Relaxed structures from a DFT study of interstitial H in amorphous In-Ga-Zn oxide (In:Ga:Zn = 1:2:1)

They can include metastable forms and reference structures, such as a clean host or a free molecule. Learned potentials proposed many of the starting structures, and made any amorphous part.

A periodic cell (Ga36HIn18O99Zn18, charge +1), relaxed in r2SCAN:
172
Lattice="12.8631 0 0 0 12.8631 0 0 0 12.8631" pbc="T T T"
In 4.008 1.202 0.235
O 5.38 12.466 0.231
O 9.825 5.217 0.374
Ga 1.948 5.98 0.389
O 12.544 9.831 0.382
O 3.589 5.091 0.505
In 3.174 9.619 0.481
Zn 0.299 1.75 0.623
O 11.948 7.231 0.604
O 6.792 5.014 0.672
O 8.181 7.434 0.725
O 2.065 7.807 0.659
O 7.339 10.06 0.68
O 2.205 2.199 0.946
Ga 10.297 2.843 0.867
O 11.954 3.827 0.884
O 4.859 2.778 1.345
Ga 6.709 3.173 1.258
In 6.269 8.338 1.306
Ga 0.422 8.438 1.274
O 11.375 1.436 1.389
O 0.303 12.523 1.365
O 9.84 11.879 1.537
O 8.549 2.715 1.619
Ga 3.051 3.69 1.69
In 10.203 6.887 1.747
O 1.493 4.957 1.907
Ga 5.12 11.655 1.858
O 4.768 9.799 1.957
O 1.996 10.243 2.12
O 3.535 12.726 2.053
Ga 11.426 12.671 2.295
Ga 1.767 12.018 2.365
Ga 12.652 4.466 2.472
In 8.293 10.858 2.563
O 10.098 8.773 2.766
O 5.821 7.11 2.88
Zn 6.985 5.63 3.035
O 6.46 12.053 3.018
O 0.246 8.337 3.071
O 11.511 5.766 3.163
O 6.648 3.715 3.298
O 8.855 6.218 3.261
Zn 3.043 1.338 3.468
O 3.229 3.323 3.545
Zn 8.446 2.618 3.569
Ga 11.618 9.365 3.635
O 11.799 11.186 3.578
O 1.468 0.318 3.734
H 7.36 0.372 3.737
O 7.225 9.372 3.701
Zn 1.923 9.206 3.788
O 11.002 0.696 3.936
O 0.077 3.285 3.871
Zn 8.694 8.074 3.924
In 5.137 8.826 4.088
O 3.286 7.931 4.157
O 7.875 0.972 4.325
O 10.055 3.367 4.303
Ga 9.957 5.211 4.482
Ga 11.554 2.308 4.608
In 5.081 3.324 4.641
O 9.154 11.029 4.551
Zn 12.662 6.72 4.65
Zn 5.304 12.227 4.68
Zn 1.726 3.963 4.772
O 4.418 1.144 4.91
O 4.25 10.627 4.928
Ga 10.595 12.072 4.992
O 1.474 5.844 5.167
Zn 0.744 12.281 5.17
O 11.944 8.529 5.274
O 1.517 10.377 5.263
Ga 3.091 6.665 5.431
O 8.332 5.19 5.532
O 4.447 5.356 5.5
O 11.167 5.767 5.77
In 7.719 10.074 5.795
O 8.945 8.31 5.861
O 6.186 8.29 5.993
O 6.675 11.926 6.047
Ga 7.898 0.585 6.185
O 2.054 2.659 6.219
O 12.034 11.951 6.218
O 11.998 1.898 6.399
Ga 3.003 10.819 6.396
O 9.675 0.16 6.484
Ga 3.396 1.392 6.535
O 7.275 2.356 6.536
Zn 0.076 9.938 6.503
In 7.613 6.797 6.574
O 2.301 12.656 6.589
Zn 10.683 8.012 6.667
O 4.733 3.023 6.753
Zn 8.249 3.911 6.96
O 3.4 7.676 7.054
Ga 0.59 2.622 7.334
Ga 4.776 4.833 7.252
Ga 11.272 0.456 7.466
Ga 11.222 5.075 7.479
O 6.526 5.253 7.709
In 5.171 8.759 7.729
O 4.435 10.675 7.685
O 11.653 9.387 7.783
Ga 5.999 1.941 7.873
O 12.826 4.248 7.88
O 1.614 10.442 7.87
O 4.498 0.713 7.965
O 7.157 10.106 7.959
Ga 6.023 11.728 7.989
O 7.184 0.377 8.08
O 9.753 4.141 8.097
O 11.038 6.779 8.216
Ga 1.276 12.392 8.24
O 8.318 7.118 8.498
O 1.012 1.377 8.599
O 3.707 5.361 8.628
Ga 2.819 6.983 8.675
O 12.276 12.166 8.801
O 1.062 6.707 8.932
Zn 12.51 7.955 8.952
Zn 8.826 0.362 9.139
O 10.615 1.349 9.054
O 9.54 11.447 9.073
Ga 11.264 10.566 9.189
Ga 8.414 9.992 9.33
O 5.624 2.925 9.357
O 5.642 7.704 9.45
Ga 9.791 7.216 9.626
In 6.928 6.064 9.677
O 2.441 12.176 9.676
Ga 4.098 0.106 9.767
In 0.692 4.838 9.831
O 9.96 9.075 9.767
O 5.61 11.949 9.886
In 9.928 3.233 9.995
Zn 3.979 3.878 9.986
O 3.158 8.318 9.987
In 2.003 10.082 9.954
O 8.135 1.945 10.129
O 2.176 3.502 10.168
O 12.711 9.614 10.212
Zn 11.771 0.607 10.421
Zn 1.756 1.686 10.517
O 11.699 4.131 10.56
Ga 6.763 3.238 10.753
O 8.125 4.565 10.802
O 11.213 6.955 10.827
O 7.385 9.697 10.829
Ga 4.808 8.341 10.938
O 5.479 4.834 10.99
O 3.704 1.344 11.058
O 8.361 7.103 11.109
O 11.234 11.85 11.485
O 0.403 0.883 11.633
O 0.92 5.661 11.816
In 11.541 8.747 11.796
In 6.37 11.264 11.765
Ga 8.341 1.357 11.938
O 4.706 9.861 11.9
O 2.08 10.707 11.949
O 8.299 12.399 11.931
O 9.933 2.268 12.005
In 11.73 5.389 12.232
Ga 8.282 8.754 12.191
In 0.295 11.641 12.334
O 6.796 2.304 12.386
Ga 8.271 5.745 12.456
O 5.301 7.34 12.466
O 9.824 9.649 12.495
Ga 9.807 11.495 12.583
Ga 5.201 5.513 12.676

A periodic cell (Ga36HIn18O99Zn18, charge +1), relaxed in HSE06:
172
Lattice="12.8631 0 0 0 12.8631 0 0 0 12.8631" pbc="T T T"
In 4.019 1.205 0.226
O 5.377 12.466 0.222
O 9.812 5.293 0.356
Ga 1.935 5.97 0.394
O 12.553 9.816 0.375
O 3.578 5.09 0.51
In 3.16 9.612 0.473
Zn 0.317 1.695 0.614
O 11.934 7.233 0.606
O 6.778 5.023 0.665
O 8.137 7.453 0.714
O 2.058 7.798 0.657
O 7.331 10.075 0.694
O 2.215 2.187 0.93
Ga 10.294 2.8 0.877
O 11.886 3.847 0.905
Ga 6.708 3.183 1.248
O 4.862 2.777 1.326
Ga 0.413 8.419 1.268
In 6.239 8.355 1.276
O 11.389 1.413 1.381
O 0.307 12.502 1.363
O 9.825 11.874 1.548
O 8.545 2.733 1.628
Ga 3.04 3.68 1.678
In 10.203 6.878 1.761
Ga 5.12 11.656 1.846
O 1.473 4.933 1.894
O 4.761 9.808 1.942
O 3.541 12.729 2.037
O 2.017 10.251 2.11
Ga 11.422 12.655 2.298
Ga 1.779 12.018 2.356
Ga 12.631 4.459 2.472
In 8.262 10.89 2.575
O 10.117 8.745 2.772
O 5.84 7.151 2.871
Zn 6.984 5.649 3.002
O 6.452 12.075 3.007
O 0.259 8.352 3.063
O 11.51 5.768 3.175
O 6.624 3.734 3.297
O 8.853 6.223 3.273
Zn 3.056 1.324 3.464
O 3.224 3.316 3.53
Zn 8.427 2.639 3.577
Ga 11.627 9.357 3.632
O 11.784 11.177 3.575
O 1.48 0.304 3.728
O 7.225 9.403 3.729
H 7.357 0.391 3.753
Zn 1.94 9.209 3.775
O 11.008 0.694 3.936
O 0.06 3.285 3.874
Zn 8.693 8.092 3.921
In 5.154 8.834 4.091
O 3.31 7.944 4.175
O 7.849 0.996 4.344
O 10.048 3.369 4.315
Ga 9.957 5.214 4.495
Ga 11.543 2.307 4.616
In 5.056 3.341 4.624
O 9.148 11.045 4.551
Zn 12.662 6.707 4.661
Zn 5.322 12.233 4.687
Zn 1.717 3.954 4.768
O 4.417 1.151 4.91
O 4.268 10.63 4.928
Ga 10.599 12.072 4.989
O 1.486 5.842 5.155
Zn 0.763 12.271 5.172
O 11.955 8.523 5.268
O 1.537 10.375 5.262
Ga 3.097 6.663 5.425
O 4.439 5.347 5.494
O 8.348 5.211 5.557
O 11.176 5.749 5.781
In 7.733 10.08 5.8
O 8.948 8.319 5.865
O 6.192 8.283 6.004
O 6.692 11.925 6.054
Ga 7.906 0.585 6.199
O 2.064 2.665 6.233
O 12.037 11.951 6.209
O 12.009 1.892 6.4
Ga 3.018 10.825 6.389
O 9.681 0.155 6.492
Ga 3.405 1.396 6.534
Zn 0.093 9.927 6.499
O 7.314 2.343 6.594
In 7.625 6.81 6.583
O 2.313 12.654 6.59
O 4.764 3.028 6.731
Zn 10.694 8.01 6.666
Zn 8.255 3.927 6.973
O 3.399 7.658 7.058
Ga 4.789 4.831 7.241
Ga 0.596 2.617 7.342
Ga 11.282 0.451 7.463
Ga 11.226 5.068 7.492
O 6.521 5.277 7.709
In 5.159 8.744 7.717
O 4.457 10.662 7.667
O 11.681 9.362 7.782
Ga 6.005 1.937 7.884
O 12.822 4.231 7.903
O 1.628 10.443 7.866
O 4.49 0.736 7.973
O 7.182 10.107 7.957
Ga 6.043 11.703 7.996
O 7.176 0.359 8.097
O 9.769 4.125 8.109
O 11.023 6.768 8.219
Ga 1.287 12.385 8.237
O 8.317 7.099 8.502
O 1.018 1.365 8.595
O 3.713 5.357 8.611
Ga 2.809 6.967 8.671
O 12.282 12.152 8.785
O 1.063 6.682 8.96
Zn 12.491 7.918 8.995
Zn 8.839 0.371 9.121
O 10.63 1.342 9.057
O 9.561 11.451 9.084
Ga 11.272 10.547 9.161
Ga 8.423 10.012 9.339
O 5.631 2.933 9.358
O 5.64 7.725 9.449
Ga 9.783 7.224 9.629
In 6.917 6.08 9.672
O 9.958 9.078 9.742
O 2.449 12.154 9.667
Ga 4.098 0.092 9.758
In 0.684 4.82 9.854
In 1.985 10.072 9.945
O 5.601 11.931 9.883
In 9.939 3.224 9.995
Zn 3.978 3.886 9.971
O 3.149 8.318 9.971
O 8.146 1.964 10.122
O 2.175 3.502 10.179
O 12.7 9.616 10.214
Zn 11.78 0.567 10.415
Zn 1.769 1.677 10.514
O 11.678 4.154 10.568
Ga 6.768 3.262 10.748
O 8.108 4.594 10.797
O 11.222 6.983 10.819
O 7.399 9.724 10.838
Ga 4.785 8.34 10.932
O 5.471 4.847 10.987
O 3.706 1.315 11.059
O 8.356 7.126 11.102
O 11.238 11.861 11.527
O 0.419 0.855 11.624
O 0.897 5.638 11.835
In 11.531 8.759 11.802
In 6.361 11.266 11.763
Ga 8.33 1.363 11.92
O 4.705 9.848 11.911
O 2.065 10.678 11.935
O 8.291 12.41 11.938
O 9.914 2.274 12.011
In 11.707 5.401 12.235
Ga 8.277 8.767 12.196
In 0.296 11.622 12.34
O 6.804 2.324 12.375
Ga 8.252 5.777 12.448
O 5.269 7.338 12.46
O 9.819 9.66 12.481
Ga 9.794 11.503 12.594
Ga 5.185 5.514 12.671

A periodic cell (Ga36In18O99Zn18), relaxed in r2SCAN:
171
Lattice="12.8631 0 0 0 12.8631 0 0 0 12.8631" pbc="T T T"
O 5.212 12.36 0.122
In 4.014 1.208 0.211
Ga 1.959 5.983 0.311
O 3.588 5.079 0.43
O 9.832 5.099 0.371
In 3.13 9.645 0.407
O 12.512 9.798 0.4
O 7.137 9.871 0.417
Zn 0.218 1.828 0.64
O 6.77 4.989 0.564
O 11.988 7.163 0.574
O 2.037 7.814 0.561
O 8.257 7.37 0.703
O 12.02 3.798 0.8
O 2.186 2.221 0.899
Ga 10.25 2.909 0.866
Ga 6.692 3.191 1.225
O 4.846 2.789 1.317
In 6.277 8.242 1.3
Ga 0.412 8.409 1.278
O 0.21 12.537 1.439
O 11.319 1.548 1.573
O 8.486 2.659 1.571
Ga 3.058 3.696 1.639
In 10.218 6.885 1.724
Ga 5.011 11.599 1.779
O 9.803 11.883 1.789
O 1.528 5.007 1.859
O 4.728 9.74 1.918
O 3.462 12.746 1.985
O 1.996 10.269 2.079
Ga 12.688 4.494 2.38
Ga 1.728 12.039 2.359
Ga 11.412 12.725 2.404
O 10.307 8.716 2.793
O 6.223 12.235 2.923
O 6.057 7.211 3.044
O 11.555 5.76 3.12
O 0.349 8.336 3.081
In 8.214 11.686 3.186
O 6.652 3.7 3.284
O 8.9 6.343 3.282
Zn 3.038 1.338 3.417
Zn 7.078 5.614 3.384
Zn 8.399 2.429 3.514
O 3.242 3.327 3.495
Ga 11.733 9.36 3.725
O 1.503 0.282 3.782
O 0.126 3.299 3.753
Zn 8.722 8.324 3.797
Zn 2.025 9.228 3.751
O 7.294 9.699 3.786
O 11.951 11.183 3.831
O 10.009 3.411 4.046
O 11.139 0.661 4.078
O 3.399 7.972 4.148
In 5.232 8.952 4.098
O 8.193 0.701 4.228
Ga 11.518 2.414 4.439
Ga 9.932 5.227 4.406
In 5.092 3.303 4.618
Zn 12.686 6.653 4.61
Zn 1.757 3.974 4.68
Zn 5.332 12.309 4.653
O 4.401 1.18 4.873
O 4.251 10.707 4.894
O 9.371 10.987 4.878
O 1.527 5.842 5.116
Zn 0.713 12.167 5.148
O 12.066 8.419 5.319
O 1.575 10.316 5.31
Ga 10.739 12.125 5.269
O 8.206 5.161 5.395
Ga 3.141 6.682 5.386
O 4.475 5.354 5.468
O 11.1 5.722 5.743
O 8.973 8.249 5.811
In 7.787 10.042 5.911
O 6.204 8.31 6.015
O 6.715 11.932 5.996
Ga 7.984 0.59 6.072
O 2.076 2.675 6.167
O 7.223 2.342 6.312
O 11.834 2.324 6.26
Ga 3.062 10.886 6.392
Ga 3.393 1.376 6.487
In 7.614 6.785 6.526
O 12.176 12.188 6.519
O 9.758 0.329 6.622
Zn 10.704 7.955 6.639
Zn 0.267 9.694 6.569
O 2.311 12.662 6.599
O 4.709 3.023 6.727
Zn 8.186 3.895 6.871
O 3.402 7.636 7.045
Ga 0.574 2.734 7.175
Ga 4.752 4.825 7.23
Ga 11.406 0.895 7.446
Ga 11.158 5.007 7.447
Ga 6.032 1.933 7.747
O 6.519 5.215 7.651
In 5.15 8.754 7.736
O 4.478 10.685 7.657
O 12.819 4.308 7.828
O 11.716 9.33 7.75
O 4.556 0.692 7.873
O 1.674 10.459 7.91
Ga 6.053 11.775 7.938
O 7.24 0.421 7.99
O 9.685 4.054 8.04
O 7.188 10.149 7.963
O 0.373 1.239 8.22
O 10.989 6.714 8.216
Ga 1.128 12.361 8.19
O 8.275 7.069 8.466
O 3.682 5.303 8.626
Ga 2.802 6.945 8.665
O 1.065 6.588 8.927
Zn 8.906 0.351 8.987
Zn 12.473 7.782 9.023
O 10.647 1.337 9.119
O 9.642 11.433 9.072
Ga 11.33 10.466 9.168
O 5.678 2.875 9.262
Ga 8.471 10.035 9.315
O 5.566 7.632 9.422
O 12.544 11.858 9.372
In 6.88 5.999 9.64
Ga 9.724 7.181 9.612
O 2.382 12.493 9.614
Ga 4.14 0.19 9.705
O 2.113 3.174 9.729
O 9.973 9.032 9.726
In 0.727 4.688 9.776
O 5.627 12.004 9.834
Zn 3.942 3.68 9.89
O 3.077 8.329 9.933
In 9.886 3.2 10.008
In 1.874 10.138 9.98
O 8.148 1.843 10.144
O 12.709 9.335 10.248
Zn 11.697 0.488 10.504
O 11.679 4.108 10.485
Zn 1.78 1.486 10.576
Ga 6.763 3.153 10.711
O 7.37 9.681 10.7
O 8.111 4.508 10.752
O 5.424 4.738 10.9
O 11.082 6.898 10.873
Ga 4.715 8.29 10.898
O 3.809 1.463 11.021
O 8.261 7.057 11.08
O 0.361 0.913 11.703
O 0.968 5.503 11.747
O 4.559 9.861 11.748
In 6.315 11.186 11.709
In 11.467 8.705 11.835
O 11.091 11.972 11.804
O 2.003 10.82 11.924
Ga 8.333 1.299 11.968
O 9.92 2.245 12.027
Ga 8.192 8.735 12.139
O 8.201 12.357 12.149
In 11.741 5.338 12.17
O 6.765 2.264 12.358
O 5.254 7.305 12.425
In 0.186 11.66 12.4
Ga 8.281 5.71 12.45
O 9.75 9.62 12.503
Ga 5.193 5.464 12.566
Ga 9.678 11.437 12.836

A periodic cell (Ga36In18O99Zn18), relaxed in HSE06:
171
Lattice="12.8631 0 0 0 12.8631 0 0 0 12.8631" pbc="T T T"
O 5.229 12.361 0.121
In 4.039 1.204 0.213
Ga 1.944 5.972 0.314
O 3.575 5.074 0.428
O 9.82 5.173 0.355
In 3.116 9.632 0.4
O 12.517 9.784 0.394
O 7.114 9.874 0.402
Zn 0.232 1.785 0.64
O 6.759 4.997 0.555
O 11.964 7.169 0.578
O 2.027 7.802 0.567
O 8.222 7.39 0.701
O 11.96 3.799 0.817
O 2.201 2.204 0.887
Ga 10.253 2.849 0.875
Ga 6.701 3.2 1.207
O 4.858 2.788 1.304
In 6.25 8.251 1.274
Ga 0.398 8.391 1.273
O 0.223 12.513 1.442
O 11.333 1.503 1.555
O 8.491 2.69 1.588
Ga 3.048 3.685 1.624
In 10.198 6.882 1.729
O 1.506 4.979 1.844
Ga 5.024 11.59 1.769
O 9.79 11.882 1.79
O 4.722 9.742 1.903
O 3.478 12.742 1.974
O 2.016 10.273 2.071
Ga 12.662 4.489 2.379
Ga 1.748 12.035 2.351
Ga 11.418 12.692 2.413
O 10.308 8.702 2.797
O 6.232 12.22 2.917
O 6.047 7.236 3.02
O 11.546 5.764 3.122
O 0.352 8.354 3.073
In 8.217 11.708 3.199
O 6.631 3.72 3.295
Zn 7.067 5.636 3.341
O 8.894 6.344 3.293
Zn 3.053 1.324 3.41
Zn 8.384 2.453 3.53
O 3.235 3.321 3.477
Zn 2.034 9.231 3.744
Ga 11.734 9.356 3.717
O 1.519 0.267 3.776
O 0.108 3.3 3.752
Zn 8.725 8.334 3.807
O 7.293 9.709 3.809
O 11.927 11.182 3.814
O 11.135 0.665 4.071
O 10.005 3.416 4.067
In 5.243 8.955 4.097
O 8.178 0.717 4.236
O 3.413 7.986 4.171
Ga 11.509 2.414 4.449
Ga 9.929 5.232 4.42
In 5.063 3.324 4.602
Zn 12.677 6.647 4.619
Zn 1.747 3.967 4.669
Zn 5.35 12.314 4.651
O 4.404 1.191 4.87
O 4.268 10.709 4.89
O 9.356 11.014 4.883
O 1.531 5.842 5.101
Zn 0.731 12.174 5.159
O 12.069 8.426 5.312
O 1.589 10.322 5.313
Ga 10.735 12.137 5.265
O 8.232 5.184 5.429
Ga 3.138 6.68 5.382
O 4.459 5.347 5.463
O 11.115 5.708 5.747
O 8.974 8.268 5.824
In 7.786 10.052 5.911
O 6.204 8.302 6.024
O 6.724 11.941 6.003
Ga 7.988 0.592 6.08
O 2.085 2.684 6.18
O 11.846 2.312 6.26
O 7.26 2.334 6.367
Ga 3.078 10.896 6.381
Ga 3.404 1.384 6.484
In 7.626 6.801 6.536
O 12.17 12.189 6.5
O 9.759 0.332 6.632
Zn 10.714 7.972 6.645
Zn 0.287 9.687 6.57
O 2.328 12.664 6.6
O 4.739 3.028 6.705
Zn 8.197 3.911 6.889
O 3.389 7.618 7.052
Ga 0.577 2.731 7.177
Ga 4.764 4.824 7.22
Ga 11.422 0.886 7.447
Ga 11.166 5.011 7.455
O 4.498 10.669 7.636
O 6.514 5.242 7.653
In 5.127 8.733 7.719
Ga 6.039 1.927 7.76
O 11.746 9.315 7.756
O 4.547 0.716 7.881
O 12.814 4.289 7.853
O 1.694 10.465 7.917
Ga 6.07 11.752 7.946
O 7.23 0.403 8.011
O 7.216 10.156 7.953
O 9.706 4.05 8.052
O 0.385 1.227 8.204
O 10.979 6.713 8.214
Ga 1.153 12.359 8.201
O 8.276 7.052 8.471
O 3.688 5.298 8.611
Ga 2.789 6.924 8.667
Zn 8.927 0.356 8.956
O 1.061 6.562 8.958
O 10.667 1.335 9.121
Zn 12.458 7.751 9.065
O 9.664 11.436 9.078
Ga 11.34 10.454 9.156
O 5.682 2.884 9.263
Ga 8.482 10.052 9.315
O 5.564 7.654 9.418
O 12.554 11.843 9.352
In 6.872 6.019 9.637
Ga 9.719 7.19 9.614
O 2.389 12.498 9.62
Ga 4.143 0.185 9.701
O 9.972 9.035 9.705
O 2.111 3.188 9.788
In 0.709 4.671 9.805
O 5.611 11.982 9.829
Zn 3.944 3.696 9.881
O 3.063 8.315 9.928
In 9.894 3.196 10.005
In 1.85 10.111 9.975
O 8.16 1.867 10.125
O 12.696 9.332 10.257
Zn 11.712 0.455 10.496
O 11.66 4.121 10.503
Zn 1.805 1.476 10.602
Ga 6.774 3.179 10.701
O 8.104 4.535 10.742
O 7.384 9.708 10.698
O 5.426 4.757 10.896
O 11.09 6.918 10.863
Ga 4.695 8.287 10.892
O 3.823 1.435 11.035
O 8.253 7.08 11.077
O 0.371 0.885 11.704
In 6.303 11.18 11.702
O 0.933 5.495 11.768
In 11.455 8.71 11.843
O 4.547 9.849 11.756
O 11.103 11.964 11.819
Ga 8.324 1.297 11.934
O 1.983 10.784 11.908
O 9.898 2.248 12.029
Ga 8.184 8.751 12.139
O 8.202 12.363 12.136
In 11.711 5.347 12.18
O 6.781 2.283 12.343
Ga 8.266 5.741 12.442
O 5.226 7.302 12.419
In 0.189 11.642 12.41
O 9.744 9.63 12.494
Ga 5.179 5.465 12.562
Ga 9.674 11.447 12.832

A periodic cell (Ga36HIn18O99Zn18, charge +1), relaxed in r2SCAN:
172
Lattice="12.8631 0 0 0 12.8631 0 0 0 12.8631" pbc="T T T"
O 5.354 12.44 0.233
In 4.029 1.202 0.255
Ga 1.967 5.992 0.335
O 9.832 5.195 0.374
In 3.144 9.668 0.444
O 12.562 9.811 0.368
O 3.595 5.088 0.469
Zn 0.252 1.804 0.641
O 6.786 5.013 0.648
O 11.986 7.189 0.585
O 2.064 7.824 0.592
O 8.183 7.418 0.723
O 7.342 10.05 0.693
O 11.974 3.814 0.843
O 2.2 2.212 0.918
Ga 10.27 2.866 0.884
Ga 6.694 3.167 1.21
O 4.857 2.788 1.341
In 6.234 8.341 1.26
Ga 0.43 8.424 1.272
O 0.265 12.529 1.415
O 11.347 1.48 1.48
O 8.497 2.678 1.572
O 9.853 11.842 1.618
Ga 3.047 3.702 1.663
In 10.208 6.902 1.726
O 1.513 5.006 1.872
Ga 5.108 11.642 1.864
O 4.747 9.794 1.953
O 2.002 10.27 2.105
O 3.532 12.741 2.058
Ga 11.415 12.681 2.349
Ga 12.663 4.528 2.404
Ga 1.761 12.042 2.377
In 8.287 10.877 2.628
O 10.138 8.778 2.786
O 5.831 7.142 2.865
Zn 6.984 5.649 2.974
O 6.455 12.059 3.012
O 11.533 5.813 3.13
O 0.275 8.365 3.069
O 8.846 6.249 3.247
O 6.633 3.747 3.283
Zn 3.042 1.351 3.471
Zn 8.376 2.639 3.53
O 3.239 3.337 3.517
H 7.355 0.386 3.706
O 0.116 3.304 3.748
O 7.245 9.397 3.75
Ga 11.647 9.373 3.675
O 11.851 11.198 3.721
O 1.484 0.312 3.77
Zn 1.95 9.231 3.776
Zn 8.714 8.091 3.928
O 11.021 0.686 3.977
O 10.046 3.436 4.003
In 5.154 8.836 4.087
O 3.297 7.953 4.186
O 7.911 0.961 4.281
Ga 11.517 2.391 4.409
Ga 9.934 5.223 4.444
In 5.083 3.356 4.636
Zn 12.661 6.691 4.642
O 9.197 11.043 4.635
Zn 1.734 3.982 4.693
Zn 5.32 12.241 4.677
O 4.439 1.161 4.885
O 4.249 10.649 4.904
Ga 10.618 12.115 5.115
O 1.478 5.84 5.155
Zn 0.704 12.247 5.17
O 11.979 8.481 5.287
O 1.528 10.374 5.287
Ga 3.085 6.674 5.447
O 8.342 5.166 5.529
O 4.436 5.364 5.514
O 11.153 5.728 5.739
In 7.745 10.068 5.834
O 8.954 8.286 5.872
O 6.184 8.283 6.002
O 6.695 11.933 6.032
Ga 7.912 0.6 6.147
O 11.805 2.286 6.228
O 2.065 2.664 6.162
Ga 3.04 10.87 6.39
O 12.067 12.145 6.387
O 9.694 0.287 6.512
Ga 3.411 1.391 6.498
O 7.251 2.366 6.463
Zn 0.187 9.8 6.537
In 7.602 6.776 6.561
O 2.32 12.673 6.585
O 4.709 3.027 6.74
Zn 10.693 7.99 6.671
Zn 8.222 3.907 6.976
Ga 0.54 2.714 7.147
O 3.389 7.653 7.083
Ga 4.747 4.829 7.267
Ga 11.361 0.824 7.375
Ga 11.191 5.032 7.449
O 6.509 5.231 7.696
In 5.154 8.76 7.727
O 4.467 10.69 7.663
Ga 6.015 1.941 7.82
O 12.831 4.29 7.839
O 11.711 9.34 7.764
O 4.538 0.707 7.915
O 1.684 10.464 7.878
O 7.173 10.117 7.97
Ga 6.046 11.743 7.979
O 7.21 0.391 8.056
O 9.739 4.093 8.101
O 0.34 1.207 8.163
O 11.006 6.736 8.209
Ga 1.169 12.376 8.183
O 8.283 7.083 8.495
O 3.703 5.336 8.675
Ga 2.821 6.976 8.719
O 1.086 6.601 8.961
Zn 12.498 7.802 9.002
Zn 8.878 0.333 9.057
O 10.626 1.302 9.059
O 9.596 11.414 9.072
Ga 11.303 10.477 9.183
O 5.648 2.897 9.315
Ga 8.438 9.998 9.339
O 12.54 11.855 9.261
O 5.598 7.693 9.446
Ga 9.751 7.177 9.621
O 2.376 12.482 9.625
Ga 4.132 0.174 9.729
In 6.88 6.042 9.674
O 9.967 9.034 9.748
O 2.142 3.19 9.781
In 0.742 4.693 9.79
Zn 3.947 3.742 9.942
O 5.602 11.963 9.876
In 9.937 3.189 10.006
O 3.112 8.376 9.981
In 1.875 10.151 9.955
O 8.156 1.905 10.127
O 12.731 9.359 10.232
Zn 11.79 0.497 10.392
O 11.724 4.075 10.527
Zn 1.825 1.516 10.633
Ga 6.769 3.2 10.725
O 8.108 4.551 10.79
O 7.396 9.709 10.829
O 11.136 6.89 10.85
Ga 4.757 8.351 10.923
O 5.439 4.77 10.96
O 3.815 1.409 11.074
O 8.312 7.093 11.102
O 11.187 11.902 11.625
O 0.376 0.907 11.68
O 0.977 5.512 11.772
In 11.526 8.691 11.816
In 6.369 11.271 11.759
Ga 8.345 1.34 11.944
O 4.711 9.856 11.914
O 2.079 10.823 11.908
O 9.923 2.276 12.025
O 8.274 12.386 12.012
In 11.748 5.34 12.186
Ga 8.269 8.742 12.191
O 6.771 2.275 12.355
Ga 8.279 5.73 12.441
O 5.293 7.324 12.425
In 0.249 11.664 12.376
O 9.82 9.619 12.506
Ga 5.202 5.495 12.627
Ga 9.771 11.466 12.661
